Relaxed point defects in HfNaCuHgO4 (P2/c)

Each is one defect in a periodic cell, named by the atoms that it adds and removes. Nearby atoms may have rearranged, and its site needn't be the most stable one. Unless it was free, the lattice is the bulk crystal's, which may come from another functional.

Ni in place of one Cu atom (Cu7Hf8Hg8Na8NiO32, atomic moments summing to 1 μB), relaxed in r2SCAN:
64
Lattice="4.3091 -6.947 5.2678 4.3091 6.947 5.2678 -4.2315 0 10.5281" pbc="T T T"
O -0.119 0.586 3.356
Hg 1.615 -2.326 3.957
Cu 1.623 0.597 3.957
O 3.372 0.58 4.549
O -1.175 -0.606 5.983
O 5.05 2.381 6.239
O 5.048 -4.561 6.254
Hf 3.784 -6.117 6.584
Na 3.774 -2.653 6.583
Cu 0.571 -0.621 6.576
Hf 3.779 0.836 6.586
Hg 0.573 2.305 6.578
Na 3.781 4.291 6.58
O 2.52 -4.562 6.908
O 2.52 2.386 6.926
O 2.315 -0.604 7.172
O -2.236 0.573 8.61
O 4.19 0.583 8.622
O 3.989 -2.404 8.871
O 3.977 4.537 8.879
Na 2.729 -4.314 9.205
Hg -0.485 -2.328 9.208
Hg 5.944 -2.319 9.186
Hf 2.727 -0.853 9.213
Cu -0.488 0.595 9.201
Cu 5.946 0.602 9.198
Na 2.708 2.639 9.222
Hf 2.714 6.095 9.211
O 1.462 -2.408 9.55
O 1.45 4.551 9.564
O 1.258 0.589 9.799
O 7.693 0.595 9.806
O -3.293 -0.612 11.251
O 3.131 -0.609 11.254
O 2.935 -4.567 11.5
O 2.934 2.381 11.512
Hf 1.672 -6.112 11.839
Na 1.685 -2.661 11.848
Cu -1.546 -0.626 11.84
Cu 4.88 -0.621 11.842
Hf 1.667 0.83 11.84
Hg -1.543 2.309 11.838
Hg 4.881 2.305 11.843
Na 1.685 4.293 11.844
O 0.404 -4.565 12.188
O 0.405 2.389 12.166
O 0.2 -0.609 12.432
O 6.625 -0.605 12.436
O 2.062 0.594 13.885
O 1.854 -2.415 14.148
O 1.876 4.546 14.141
Na 0.593 -4.315 14.486
Hg 3.803 -2.311 14.523
Hf 0.604 -0.849 14.468
Cu 3.806 0.602 14.5
Na 0.619 2.628 14.469
Hf 0.605 6.096 14.484
O -0.669 -2.395 14.818
O -0.648 4.533 14.809
O 5.566 0.592 15.071
O 1.04 -0.608 16.525
Ni 2.767 -0.697 17.102
Hg 2.765 2.305 17.111
O 4.49 -0.611 17.691
